Relaxed structures from a DFT study of NH on Te's site in free-standing monolayer 2H-MoTe2

They can include metastable forms and reference structures, such as a clean host or a free molecule. Learned potentials proposed many of the starting structures, and made any amorphous part.

A slab (HMo36NTe71, charge -2), relaxed in r2SCAN+rVV10:
109
Lattice="21.2375 0 0 -10.6187 18.3922 0 0 0 20" pbc="T T F"
Te -0.031 2.027 7.984
Te 17.642 2.038 8.288
Te 5.272 17.349 8.326
Te 8.818 17.324 8.29
Te 7.099 2.037 8.364
Te 10.623 2.032 8.38
Te 14.135 2.029 8.351
Te -1.761 5.064 8.366
Te 5.36 5.138 8.365
Te 8.869 5.101 8.407
Te 12.398 5.108 8.392
Te 15.928 5.111 8.366
Te 0.01 8.125 8.395
Te -3.525 8.158 8.405
Te 3.543 8.195 8.365
Te 7.082 8.195 8.408
Te 10.63 8.181 8.394
Te 14.172 8.181 8.403
Te -5.309 11.24 8.409
Te -1.778 11.22 8.408
Te 1.754 11.216 8.414
Te 5.301 11.248 8.38
Te 8.852 11.248 8.392
Te 12.402 11.247 8.403
Te -7.087 14.326 8.404
Te -3.561 14.308 8.408
Te -0.025 14.291 8.39
Te 3.511 14.291 8.375
Te 7.055 14.291 8.351
Te 10.62 14.303 8.365
Te -8.886 17.4 8.366
Te -5.348 17.404 8.393
Te -1.798 17.369 8.413
Te 1.743 17.353 8.374
Te 3.491 2.141 8.516
Te 1.83 5.02 8.517
Mo 21.113 0.16 10.032
Mo 19.542 2.88 10.031
Mo 15.896 3.058 10.134
Mo 5.294 15.325 10.147
Mo 8.827 15.301 10.133
Mo 3.53 18.379 10.147
Mo 7.054 18.377 10.083
Mo 3.506 0.004 10.187
Mo 7.046 0.023 10.193
Mo 8.867 3.028 10.185
Mo 12.396 3.046 10.171
Mo 5.458 3.149 10.19
Mo -0.013 6.1 10.189
Mo 7.098 6.141 10.185
Mo 10.64 6.138 10.185
Mo 14.174 6.125 10.179
Mo 17.693 6.092 10.169
Mo 3.688 6.218 10.191
Mo -5.293 9.192 10.199
Mo -1.749 9.171 10.196
Mo 1.773 9.156 10.194
Mo 5.285 9.229 10.185
Mo 8.866 9.21 10.185
Mo 12.396 9.2 10.193
Mo -7.074 12.278 10.198
Mo -3.546 12.258 10.2
Mo -0.016 12.258 10.194
Mo 3.538 12.263 10.18
Mo 7.066 12.278 10.171
Mo 10.622 12.278 10.178
Mo -1.781 15.315 10.193
Mo 1.75 15.316 10.175
Mo 12.351 15.341 10.167
Mo -5.322 15.358 10.195
Mo 0 18.39 10.179
Mo 1.408 2.857 10.275
N -0.265 1.893 10.883
Te 17.736 2.015 11.89
Te 3.534 2.126 11.887
H 1.176 2.718 11.928
Te -1.742 4.92 11.907
Te 1.839 5.063 11.888
Te 5.326 17.38 11.922
Te 8.844 17.416 11.889
Te -9 17.488 11.905
Te 7.108 2.043 12.015
Te 10.639 2.032 11.978
Te 14.176 2.022 11.951
Te 5.364 5.14 12.014
Te 8.871 5.101 11.964
Te 12.405 5.095 11.967
Te 15.94 5.072 11.958
Te -3.518 8.123 11.976
Te 0.004 8.117 11.993
Te 3.554 8.2 12.016
Te 7.083 8.196 11.964
Te 10.625 8.178 11.982
Te 14.169 8.164 11.98
Te -5.312 11.238 11.992
Te -1.773 11.219 11.986
Te 1.765 11.224 11.967
Te 5.31 11.263 11.978
Te 8.846 11.261 11.966
Te 12.386 11.254 11.979
Te -3.56 14.313 11.985
Te -0.008 14.301 11.984
Te 3.536 14.313 11.96
Te 7.069 14.331 11.951
Te 10.593 14.333 11.958
Te -7.113 14.35 11.975
Te -5.358 17.403 11.991
Te -1.786 17.375 11.966
Te 1.775 17.364 11.96

A slab (HMo36NTe71, charge -2), relaxed in r2SCAN+rVV10:
109
Lattice="21.2375 0 0 -10.6187 18.3922 0 0 0 20" pbc="T T F"
Te 0.061 2.079 7.808
Te 7.071 2.042 8.34
Te 10.619 2.045 8.345
Te 14.162 2.048 8.322
Te 3.533 2.05 8.262
Te 17.72 2.091 8.279
Te -1.8 5.067 8.309
Te 1.773 5.101 8.262
Te 5.312 5.111 8.304
Te 15.916 5.125 8.31
Te -3.544 8.183 8.325
Te -0.008 8.18 8.289
Te 3.534 8.168 8.34
Te -5.305 11.242 8.347
Te -1.769 11.239 8.347
Te 1.77 11.242 8.338
Te 5.311 11.239 8.345
Te -7.074 14.297 8.325
Te -3.54 14.306 8.347
Te 0.002 14.306 8.334
Te 3.547 14.308 8.342
Te 7.085 14.306 8.321
Te 10.627 14.286 8.31
Te -8.901 17.365 8.31
Te -5.309 17.361 8.289
Te -1.768 17.37 8.338
Te 1.776 17.375 8.342
Te 5.33 17.382 8.292
Te 8.902 17.365 8.28
Te 8.848 5.108 8.357
Te 12.39 5.11 8.366
Te 7.078 8.173 8.357
Te 10.621 8.176 8.361
Te 14.164 8.184 8.365
Te 8.851 11.24 8.367
Te 12.399 11.24 8.365
Mo -0.007 0.404 9.94
Mo -1.425 2.859 9.94
Mo 3.542 0.012 10.049
Mo 17.731 0.019 10.043
Mo 1.562 2.946 9.956
Mo 0.011 6.127 10.049
Mo 10.616 0.004 10.134
Mo 14.188 0.005 10.113
Mo 12.396 3.045 10.14
Mo 5.276 3.09 10.098
Mo 8.843 3.058 10.139
Mo 15.907 3.112 10.101
Mo 3.544 6.09 10.098
Mo 7.057 6.118 10.138
Mo 14.175 6.133 10.145
Mo 17.65 6.149 10.11
Mo -5.287 9.21 10.146
Mo -1.759 9.174 10.12
Mo 1.745 9.185 10.116
Mo 5.3 9.195 10.139
Mo -7.055 12.274 10.146
Mo -3.541 12.261 10.14
Mo 0.005 12.268 10.131
Mo 3.542 12.257 10.134
Mo 7.065 12.278 10.14
Mo 10.629 12.274 10.146
Mo -5.323 15.347 10.12
Mo -1.762 15.328 10.131
Mo 1.769 15.327 10.129
Mo 5.329 15.35 10.113
Mo 8.878 15.283 10.101
Mo 12.38 15.275 10.11
Mo -3.562 18.376 10.116
Mo 10.612 6.134 10.153
Mo 8.848 9.188 10.153
Mo 12.389 9.196 10.157
N 0.061 2.08 11.167
Te 3.394 2.052 11.816
Te 17.864 2.088 11.783
Te -1.72 4.947 11.77
Te 1.704 4.979 11.816
Te -8.965 17.494 11.769
Te 8.971 17.491 11.782
Te 7.028 2.038 11.899
Te 10.618 2.039 11.933
Te 14.203 2.039 11.917
Te 5.273 5.088 11.924
Te 8.832 5.099 11.933
Te 12.399 5.098 11.929
Te 15.95 5.099 11.933
Te -0.004 8.111 11.9
Te 3.51 8.133 11.899
Te -3.516 8.153 11.929
Te 7.062 8.165 11.933
Te 14.176 8.177 11.937
Te -5.298 11.246 11.945
Te -1.761 11.223 11.915
Te 1.767 11.225 11.918
Te 5.304 11.241 11.933
Te 8.845 11.254 11.929
Te 12.4 11.254 11.937
Te -7.086 14.336 11.929
Te -3.55 14.321 11.915
Te 0.005 14.308 11.927
Te 3.56 14.322 11.91
Te 7.097 14.345 11.917
Te 10.621 14.329 11.933
Te -5.367 17.399 11.899
Te -1.784 17.376 11.918
Te 1.795 17.379 11.91
Te 5.389 17.416 11.884
Te 10.618 8.174 11.951
H 0.089 2.097 12.192

A slab (HMo36NTe71, charge -2, net moment 2 μB), relaxed in r2SCAN+rVV10:
109
Lattice="21.2375 0 0 -10.6187 18.3922 0 0 0 20" pbc="T T F"
Te 0.064 2.083 7.925
Te 3.552 2.041 8.275
Te 14.142 2.042 8.347
Te 17.712 2.106 8.336
Te -1.822 5.115 8.328
Te 1.77 5.121 8.276
Te 5.31 5.109 8.334
Te 15.898 5.127 8.342
Te -3.556 8.197 8.346
Te -0.014 8.187 8.32
Te -7.066 14.283 8.341
Te 7.07 14.292 8.344
Te 10.62 14.277 8.339
Te -8.861 17.329 8.312
Te -5.299 17.351 8.314
Te 5.324 17.379 8.323
Te 8.91 17.358 8.331
Te 7.078 2.036 8.353
Te 10.611 2.037 8.367
Te 8.847 5.105 8.381
Te 12.378 5.103 8.393
Te 3.532 8.171 8.359
Te 7.076 8.172 8.382
Te 10.617 8.174 8.385
Te 14.156 8.181 8.398
Te -5.307 11.242 8.372
Te -1.771 11.24 8.374
Te 1.769 11.241 8.363
Te 5.302 11.232 8.367
Te 8.839 11.235 8.39
Te 12.391 11.238 8.396
Te -3.535 14.299 8.369
Te 0.004 14.302 8.359
Te 3.545 14.305 8.372
Te -1.765 17.363 8.36
Te 1.776 17.37 8.372
Mo 0.06 0.309 9.975
Mo -1.475 2.951 9.981
Mo 1.654 2.999 9.982
Mo 3.545 0.004 10.069
Mo 14.185 0.005 10.144
Mo 17.725 0.017 10.076
Mo 5.278 3.066 10.114
Mo 15.873 3.105 10.136
Mo 0.005 6.131 10.076
Mo 3.523 6.096 10.117
Mo 17.63 6.174 10.137
Mo -1.772 9.177 10.147
Mo 1.748 9.185 10.141
Mo -5.32 15.333 10.141
Mo 5.327 15.346 10.143
Mo 8.851 15.266 10.131
Mo 12.397 15.263 10.128
Mo -3.555 18.378 10.136
Mo 10.613 -0.001 10.159
Mo 12.378 3.037 10.168
Mo 8.837 3.051 10.161
Mo 7.057 6.117 10.159
Mo 10.607 6.134 10.179
Mo 14.155 6.126 10.175
Mo -5.289 9.214 10.174
Mo 5.293 9.19 10.163
Mo 8.846 9.187 10.178
Mo 12.378 9.193 10.184
Mo -7.056 12.275 10.171
Mo -3.541 12.26 10.165
Mo 0.005 12.266 10.158
Mo 3.54 12.252 10.161
Mo 7.051 12.266 10.166
Mo 10.61 12.266 10.171
Mo -1.761 15.322 10.156
Mo 1.766 15.321 10.157
N 0.09 2.091 11.057
Te 3.418 2.044 11.845
Te 17.846 2.1 11.801
Te -1.745 4.998 11.812
Te -8.925 17.454 11.812
Te 8.977 17.477 11.797
Te 7.029 2.033 11.924
Te 1.707 4.998 11.851
Te 5.269 5.082 11.93
Te -0.008 8.119 11.921
Te 3.508 8.13 11.924
Te -1.763 11.225 11.941
Te 1.765 11.222 11.944
Te -3.548 14.317 11.94
Te 3.557 14.317 11.937
Te -5.357 17.39 11.914
Te -1.786 17.37 11.941
Te 1.79 17.374 11.936
Te 5.383 17.411 11.917
Te 10.604 2.031 11.961
Te 14.178 2.034 11.955
Te 8.827 5.095 11.955
Te 12.384 5.092 11.958
Te 15.935 5.104 11.962
Te -3.527 8.166 11.962
Te 7.059 8.16 11.954
Te 10.612 8.172 11.978
Te 14.167 8.176 11.961
Te -5.301 11.249 11.971
Te 5.296 11.231 11.962
Te 8.834 11.248 11.957
Te 12.392 11.254 11.957
Te -7.081 14.328 11.955
Te 0.003 14.304 11.955
Te 7.084 14.328 11.953
Te 10.622 14.324 11.952
H 0.111 2.097 12.075

A slab (HMo36NTe71), relaxed in HSE06:
109
Lattice="21.0747 0 0 -10.5374 18.2512 0 0 0 20" pbc="T T F"
Te 0.001 2.034 8.014
Te 3.504 2.04 8.293
Te 7.021 2.038 8.349
Te 14.057 2.038 8.35
Te 17.573 2.041 8.291
Te -1.756 5.064 8.293
Te 1.759 5.065 8.292
Te 5.275 5.078 8.327
Te 15.803 5.079 8.326
Te -3.512 8.111 8.348
Te 0.001 8.127 8.315
Te 3.515 8.111 8.349
Te -7.031 14.204 8.349
Te 7.033 14.204 8.348
Te 10.539 14.196 8.326
Te -8.79 17.248 8.292
Te -5.26 17.239 8.315
Te 5.262 17.239 8.314
Te 8.793 17.248 8.294
Te 10.539 2.038 8.358
Te 8.783 5.077 8.363
Te 12.294 5.077 8.362
Te 7.028 8.118 8.362
Te 10.539 8.118 8.365
Te 14.049 8.118 8.363
Te -5.271 11.158 8.358
Te -1.757 11.16 8.354
Te 1.76 11.16 8.353
Te 5.273 11.157 8.357
Te 8.783 11.158 8.364
Te 12.295 11.158 8.362
Te -3.512 14.2 8.354
Te 0.001 14.202 8.352
Te 3.515 14.2 8.355
Te -1.754 17.245 8.354
Te 1.756 17.245 8.353
Mo 0.003 0.182 9.998
Mo -1.603 2.959 9.998
Mo 1.605 2.962 9.998
Mo 3.503 0.011 10.075
Mo 7.007 0.005 10.127
Mo 10.539 0.012 10.142
Mo 14.07 0.003 10.127
Mo 17.573 0.013 10.075
Mo 8.775 3.046 10.144
Mo 12.301 3.048 10.144
Mo 5.234 3.06 10.109
Mo 15.846 3.06 10.109
Mo 0.002 6.078 10.075
Mo 3.505 6.052 10.109
Mo 7.013 6.083 10.142
Mo 14.063 6.082 10.141
Mo 17.571 6.053 10.109
Mo -5.263 9.126 10.143
Mo -1.745 9.116 10.127
Mo 1.746 9.117 10.127
Mo 5.267 9.126 10.144
Mo -7.026 12.18 10.144
Mo -3.516 12.171 10.142
Mo 0.002 12.174 10.139
Mo 3.519 12.17 10.142
Mo 7.028 12.181 10.144
Mo 10.54 12.189 10.141
Mo -5.276 15.233 10.127
Mo -1.755 15.215 10.139
Mo 1.757 15.216 10.139
Mo 5.28 15.233 10.127
Mo 8.811 15.239 10.109
Mo 12.265 15.242 10.109
Mo 10.539 6.092 10.152
Mo 8.784 9.13 10.152
Mo 12.293 9.131 10.152
N 0.001 2.035 10.974
Te 3.392 2.042 11.841
Te 17.685 2.042 11.843
Te -1.701 4.967 11.841
Te 1.703 4.967 11.843
Te -8.847 17.345 11.843
Te 8.85 17.344 11.84
Te 6.983 2.037 11.908
Te 10.539 2.036 11.931
Te 14.095 2.037 11.906
Te 5.242 5.06 11.918
Te 8.772 5.072 11.932
Te 12.305 5.072 11.933
Te 15.835 5.06 11.918
Te -3.493 8.079 11.908
Te 0.001 8.074 11.904
Te 3.495 8.079 11.907
Te 7.018 8.111 11.933
Te 10.539 8.118 11.943
Te 14.06 8.111 11.932
Te -1.754 11.145 11.919
Te 1.757 11.145 11.92
Te -5.269 11.159 11.931
Te 5.271 11.159 11.931
Te 8.784 11.171 11.931
Te 12.294 11.17 11.932
Te -7.048 14.237 11.907
Te -3.524 14.21 11.919
Te 0.001 14.201 11.928
Te 3.526 14.21 11.918
Te 7.051 14.237 11.908
Te 10.538 14.233 11.918
Te -5.306 17.266 11.904
Te -1.768 17.25 11.919
Te 1.771 17.25 11.92
Te 5.308 17.266 11.904
H 0.001 2.034 11.986

A slab (HMo36NTe71, charge -1, net moment 1 μB), relaxed in HSE06:
109
Lattice="21.0747 0 0 -10.5374 18.2512 0 0 0 20" pbc="T T F"
Te 0.006 2.12 7.98
Te 3.492 2.05 8.295
Te 17.59 2.04 8.29
Te -1.761 5.104 8.288
Te 1.764 5.112 8.28
Te 5.271 5.082 8.332
Te 15.808 5.079 8.332
Te -0.002 8.15 8.315
Te -7.006 14.176 8.328
Te 6.989 14.16 8.319
Te -8.809 17.223 8.331
Te -5.271 17.235 8.323
Te 5.279 17.228 8.323
Te 7.014 2.034 8.357
Te 10.541 2.035 8.365
Te 14.069 2.031 8.362
Te 8.783 5.073 8.372
Te 12.297 5.072 8.37
Te -3.514 8.123 8.351
Te 3.509 8.122 8.352
Te 7.022 8.112 8.37
Te 10.537 8.115 8.378
Te 14.051 8.114 8.371
Te 5.254 11.143 8.363
Te 8.767 11.148 8.381
Te -5.266 11.152 8.366
Te -1.759 11.168 8.358
Te 1.752 11.167 8.356
Te 12.296 11.153 8.381
Te -3.513 14.201 8.366
Te -0.002 14.204 8.357
Te 3.508 14.198 8.37
Te 10.535 14.175 8.357
Te -1.755 17.245 8.36
Te 1.759 17.244 8.358
Te 8.835 17.211 8.355
Mo 0.027 0.345 9.99
Mo -1.601 3.013 9.992
Mo 1.606 3.033 9.991
Mo 3.508 0.025 10.076
Mo 10.541 0.01 10.147
Mo 17.57 0.023 10.077
Mo 8.775 3.042 10.149
Mo 12.305 3.043 10.149
Mo 5.225 3.065 10.111
Mo 15.864 3.061 10.111
Mo -3.505 6.073 10.113
Mo 0.003 6.107 10.072
Mo 3.503 6.071 10.113
Mo 7.01 6.079 10.148
Mo 14.067 6.077 10.148
Mo -1.748 9.128 10.132
Mo 1.742 9.129 10.132
Mo -3.512 12.168 10.15
Mo -0.002 12.177 10.146
Mo 8.715 15.118 10.129
Mo -8.741 15.156 10.124
Mo -5.284 15.221 10.134
Mo -1.752 15.217 10.146
Mo 1.747 15.219 10.146
Mo 5.285 15.216 10.136
Mo -3.532 18.249 10.131
Mo 3.538 18.24 10.132
Mo 10.541 6.085 10.16
Mo -5.26 9.123 10.151
Mo 5.257 9.119 10.152
Mo 8.772 9.117 10.163
Mo 12.3 9.12 10.162
Mo -7.006 12.177 10.154
Mo 3.505 12.161 10.15
Mo 6.989 12.164 10.155
Mo 10.53 12.156 10.156
N 0.01 2.145 11.008
Te 17.71 2.045 11.84
Te 3.373 2.056 11.834
Te -1.7 4.998 11.843
Te 1.703 5.005 11.85
Te -8.867 17.33 11.807
Te 8.89 17.313 11.784
Te 6.974 2.034 11.906
Te 10.541 2.033 11.935
Te 14.109 2.031 11.903
Te 5.236 5.061 11.92
Te 8.771 5.066 11.936
Te 12.309 5.065 11.937
Te 15.843 5.058 11.92
Te -3.491 8.088 11.916
Te -0.002 8.09 11.908
Te 3.487 8.086 11.915
Te 7.01 8.102 11.941
Te 10.538 8.112 11.948
Te 14.063 8.104 11.94
Te 1.747 11.149 11.93
Te 5.249 11.142 11.944
Te -5.26 11.151 11.94
Te -1.754 11.151 11.928
Te 8.765 11.158 11.938
Te 12.299 11.162 11.938
Te -7.017 14.208 11.95
Te -3.523 14.211 11.922
Te -0.003 14.204 11.936
Te 3.517 14.209 11.92
Te 10.538 14.208 11.919
Te -5.319 17.266 11.904
Te -1.77 17.251 11.924
Te 1.773 17.25 11.927
Te 5.327 17.26 11.906
H 0.005 2.166 12.02
Te 6.999 14.189 11.964

A slab (HMo36NTe71, charge -1, net moment 1 μB), relaxed in HSE06:
109
Lattice="21.0747 0 0 -10.5374 18.2512 0 0 0 20" pbc="T T F"
Te 0 2.024 8.017
Te 3.507 2.035 8.301
Te 17.568 2.035 8.302
Te -1.758 5.058 8.303
Te 1.759 5.058 8.303
Te 5.275 5.073 8.337
Te 15.8 5.073 8.337
Te 0 8.12 8.325
Te 10.538 14.192 8.341
Te -8.789 17.24 8.298
Te -5.258 17.233 8.326
Te 5.259 17.233 8.326
Te 8.789 17.24 8.298
Te 7.022 2.031 8.355
Te 10.537 2.03 8.37
Te 14.053 2.031 8.355
Te 8.782 5.071 8.374
Te 12.293 5.071 8.374
Te -3.513 8.107 8.358
Te 3.514 8.107 8.358
Te 7.026 8.115 8.373
Te 10.537 8.113 8.375
Te 14.049 8.115 8.373
Te -5.271 11.153 8.368
Te -1.757 11.154 8.364
Te 1.758 11.154 8.364
Te 5.271 11.153 8.368
Te 8.781 11.153 8.374
Te 12.294 11.154 8.374
Te -7.028 14.198 8.357
Te -3.512 14.193 8.363
Te 0 14.194 8.361
Te 3.512 14.193 8.363
Te 7.029 14.198 8.358
Te -1.753 17.237 8.363
Te 1.754 17.237 8.363
Mo 0 0.171 9.999
Mo -1.601 2.95 10.001
Mo 1.602 2.95 10.001
Mo 3.502 0.005 10.08
Mo 7.011 0.001 10.133
Mo 10.537 0.001 10.149
Mo 14.064 0.001 10.133
Mo 17.573 0.005 10.08
Mo 5.241 3.051 10.115
Mo 15.834 3.051 10.114
Mo 0 6.07 10.081
Mo 3.506 6.052 10.116
Mo 7.012 6.08 10.149
Mo 14.063 6.08 10.148
Mo 17.569 6.052 10.116
Mo -1.745 9.111 10.134
Mo 1.746 9.111 10.134
Mo -3.515 12.166 10.15
Mo 0 12.167 10.147
Mo 3.516 12.166 10.15
Mo 10.537 12.181 10.149
Mo -5.275 15.224 10.134
Mo -1.755 15.207 10.147
Mo 1.755 15.207 10.147
Mo 5.275 15.224 10.134
Mo 8.802 15.239 10.116
Mo 12.273 15.239 10.115
Mo 8.771 3.038 10.151
Mo 12.304 3.038 10.151
Mo 10.537 6.087 10.16
Mo -5.263 9.122 10.151
Mo 5.264 9.122 10.151
Mo 8.783 9.126 10.16
Mo 12.292 9.126 10.16
Mo -7.025 12.176 10.151
Mo 7.025 12.176 10.151
N 0.001 2.023 10.972
Te 3.394 2.037 11.841
Te 17.681 2.037 11.841
Te -1.704 4.958 11.842
Te 1.704 4.958 11.842
Te -8.849 17.341 11.845
Te 8.849 17.341 11.845
Te 6.984 2.03 11.914
Te 10.537 2.028 11.933
Te 14.091 2.03 11.914
Te 5.242 5.053 11.92
Te 8.771 5.066 11.935
Te 12.304 5.066 11.935
Te 15.833 5.053 11.92
Te -3.494 8.075 11.913
Te 0 8.065 11.907
Te 3.494 8.075 11.913
Te 7.016 8.107 11.937
Te 10.538 8.112 11.947
Te 14.059 8.107 11.937
Te -1.755 11.139 11.925
Te 1.755 11.139 11.925
Te -5.269 11.154 11.936
Te 5.269 11.154 11.936
Te 8.782 11.166 11.936
Te 12.293 11.166 11.936
Te -7.047 14.232 11.913
Te -3.524 14.204 11.925
Te 0 14.194 11.933
Te 3.524 14.204 11.925
Te 7.047 14.232 11.913
Te 10.538 14.23 11.917
Te -1.769 17.242 11.925
Te 1.769 17.243 11.924
Te -5.306 17.26 11.905
Te 5.306 17.26 11.905
H 0.001 2.022 11.983

A slab (HMo36NTe71, charge -1, net moment 1 μB), relaxed in HSE06:
109
Lattice="21.0747 0 0 -10.5374 18.2512 0 0 0 20" pbc="T T F"
Te 0.004 1.904 7.949
Te 3.482 2.036 8.344
Te 17.599 2.038 8.349
Te 0.002 8.227 8.29
Te -8.764 17.178 8.31
Te 8.768 17.179 8.312
Te 7.008 2.036 8.406
Te 10.539 2.037 8.414
Te 14.07 2.036 8.405
Te -1.72 5.037 8.412
Te 1.724 5.04 8.409
Te 5.262 5.071 8.374
Te 8.779 5.065 8.418
Te 12.298 5.065 8.418
Te 15.815 5.071 8.372
Te -3.488 8.114 8.404
Te 3.491 8.115 8.406
Te 7.012 8.102 8.426
Te 10.538 8.097 8.417
Te 14.066 8.103 8.424
Te -5.261 11.148 8.403
Te 5.265 11.148 8.405
Te 8.777 11.13 8.412
Te 12.301 11.13 8.411
Te -1.76 11.188 8.415
Te 1.764 11.189 8.416
Te -7.014 14.172 8.39
Te -3.509 14.209 8.403
Te 0.002 14.221 8.401
Te 3.513 14.209 8.405
Te 7.017 14.173 8.392
Te 10.539 14.153 8.366
Te -5.264 17.235 8.362
Te 5.269 17.236 8.364
Te -1.756 17.253 8.41
Te 1.761 17.253 8.412
H 0.006 3.826 9.946
Mo 0.003 0.089 9.998
Mo -1.488 2.787 10.067
Mo 1.502 2.791 10.062
Mo 0.002 6.338 10.146
Mo 8.803 15.186 10.145
Mo 12.276 15.186 10.144
Mo -7.046 18.239 10.118
Mo 7.051 18.238 10.12
Mo 6.996 0 10.18
Mo 10.539 0.016 10.198
Mo 14.084 0.001 10.182
Mo 8.772 3.038 10.199
Mo 12.306 3.037 10.199
Mo 5.226 3.065 10.163
Mo 15.848 3.068 10.163
Mo 3.536 6.069 10.163
Mo 7.006 6.059 10.196
Mo 10.538 6.076 10.206
Mo 14.072 6.061 10.194
Mo 17.54 6.07 10.163
Mo -5.242 9.131 10.195
Mo -1.719 9.143 10.183
Mo 1.722 9.143 10.184
Mo 5.245 9.13 10.198
Mo 8.783 9.11 10.204
Mo 12.295 9.11 10.202
Mo -7.018 12.157 10.19
Mo -3.529 12.187 10.194
Mo 0.002 12.208 10.195
Mo 3.533 12.188 10.196
Mo 7.021 12.157 10.193
Mo 10.539 12.155 10.185
Mo -5.277 15.227 10.173
Mo -1.753 15.224 10.193
Mo 1.758 15.224 10.194
Mo 5.28 15.228 10.176
N 0.004 1.847 10.927
Te 1.677 4.95 11.848
Te -1.674 4.95 11.847
Te 3.368 2.019 11.907
Te 17.709 2.022 11.906
Te -8.853 17.29 11.877
Te 8.859 17.29 11.878
Te 6.967 2.033 11.96
Te 10.539 2.035 11.987
Te 14.11 2.034 11.961
Te 5.23 5.052 11.98
Te 8.768 5.061 11.987
Te 12.31 5.062 11.986
Te 15.847 5.054 11.979
Te -3.472 8.082 11.96
Te 3.475 8.082 11.961
Te 7.004 8.097 11.976
Te 10.539 8.101 11.994
Te 14.074 8.098 11.975
Te 8.782 11.148 11.979
Te 12.297 11.148 11.977
Te -5.264 11.153 11.986
Te -1.76 11.176 11.967
Te 1.763 11.176 11.969
Te 5.268 11.153 11.988
Te -7.043 14.213 11.953
Te -3.527 14.221 11.972
Te 0.001 14.222 11.988
Te 3.531 14.221 11.974
Te 7.047 14.214 11.955
Te 10.54 14.197 11.955
Te -5.322 17.259 11.952
Te -1.774 17.257 11.973
Te 1.777 17.257 11.973
Te 5.326 17.26 11.954
Te 0.001 8.185 12.051

A slab (HMo36NTe71, charge -2), relaxed in HSE06:
109
Lattice="21.0747 0 0 -10.5374 18.2512 0 0 0 20" pbc="T T F"
Te 0.001 2.164 7.926
Te 3.466 2.038 8.287
Te 17.611 2.038 8.287
Te -1.757 5.126 8.277
Te 1.76 5.127 8.277
Te 5.259 5.075 8.329
Te 15.819 5.075 8.329
Te -3.508 8.13 8.35
Te 3.51 8.13 8.35
Te 0.001 8.164 8.31
Te 10.539 14.13 8.323
Te -7.01 14.161 8.317
Te 0.001 14.208 8.349
Te 7.013 14.161 8.317
Te -5.292 17.229 8.306
Te 5.294 17.229 8.306
Te 6.998 2.026 8.355
Te 10.538 2.03 8.357
Te 14.079 2.026 8.355
Te 8.777 5.065 8.371
Te 12.3 5.065 8.371
Te 7.02 8.107 8.374
Te 10.539 8.105 8.372
Te 14.058 8.107 8.374
Te -5.256 11.147 8.358
Te 5.258 11.147 8.358
Te 8.768 11.139 8.389
Te 12.309 11.139 8.389
Te -1.753 11.174 8.354
Te 1.755 11.174 8.354
Te -3.521 14.202 8.37
Te 3.523 14.202 8.37
Te -8.868 17.186 8.366
Te -1.761 17.243 8.352
Te 1.763 17.243 8.351
Te 8.872 17.187 8.367
Mo 0.002 0.453 9.955
Mo -1.568 3.042 9.978
Mo 1.571 3.043 9.977
Mo 3.496 0.005 10.062
Mo 10.539 0.008 10.139
Mo 17.581 0.005 10.062
Mo 8.771 3.031 10.142
Mo 12.306 3.031 10.142
Mo 5.205 3.057 10.104
Mo 15.872 3.057 10.104
Mo -3.499 6.083 10.11
Mo 0.002 6.128 10.066
Mo 3.502 6.084 10.11
Mo 7.001 6.069 10.144
Mo 14.076 6.068 10.144
Mo -5.252 9.126 10.15
Mo -1.74 9.138 10.129
Mo 1.743 9.138 10.129
Mo -3.509 12.161 10.146
Mo 0.001 12.186 10.141
Mo 3.511 12.161 10.146
Mo 8.779 15.062 10.121
Mo 12.299 15.062 10.121
Mo -5.306 15.223 10.126
Mo -1.748 15.22 10.138
Mo 1.75 15.22 10.138
Mo 5.308 15.223 10.126
Mo -3.545 18.236 10.122
Mo 3.547 18.236 10.121
Mo 10.539 6.079 10.157
Mo 5.254 9.127 10.15
Mo 8.78 9.1 10.161
Mo 12.297 9.1 10.161
Mo -6.979 12.172 10.152
Mo 6.981 12.172 10.152
Mo 10.539 12.151 10.158
N 0.001 2.185 11.062
Te -8.926 17.303 11.73
Te 8.929 17.304 11.729
Te 3.344 2.039 11.817
Te 17.733 2.039 11.818
Te -1.695 5.011 11.837
Te 1.698 5.011 11.838
Te 6.958 2.023 11.892
Te 10.539 2.026 11.928
Te 14.119 2.023 11.892
Te 15.854 5.05 11.914
Te 5.224 5.05 11.914
Te 8.765 5.055 11.928
Te 12.312 5.055 11.928
Te -3.484 8.093 11.913
Te 0.001 8.099 11.907
Te 3.487 8.094 11.913
Te 7.007 8.095 11.934
Te 14.07 8.095 11.934
Te -5.249 11.147 11.944
Te 5.251 11.148 11.944
Te 8.763 11.149 11.928
Te 12.314 11.149 11.928
Te -1.748 11.158 11.926
Te 1.75 11.158 11.926
Te -3.531 14.217 11.905
Te 0.001 14.211 11.93
Te 3.533 14.217 11.905
Te 10.539 14.173 11.947
Te -5.343 17.265 11.898
Te -1.777 17.251 11.915
Te 1.779 17.251 11.915
Te 5.346 17.265 11.898
Te 10.539 8.1 11.951
Te -7.018 14.196 11.951
Te 7.021 14.196 11.951
H 0.003 2.26 12.074
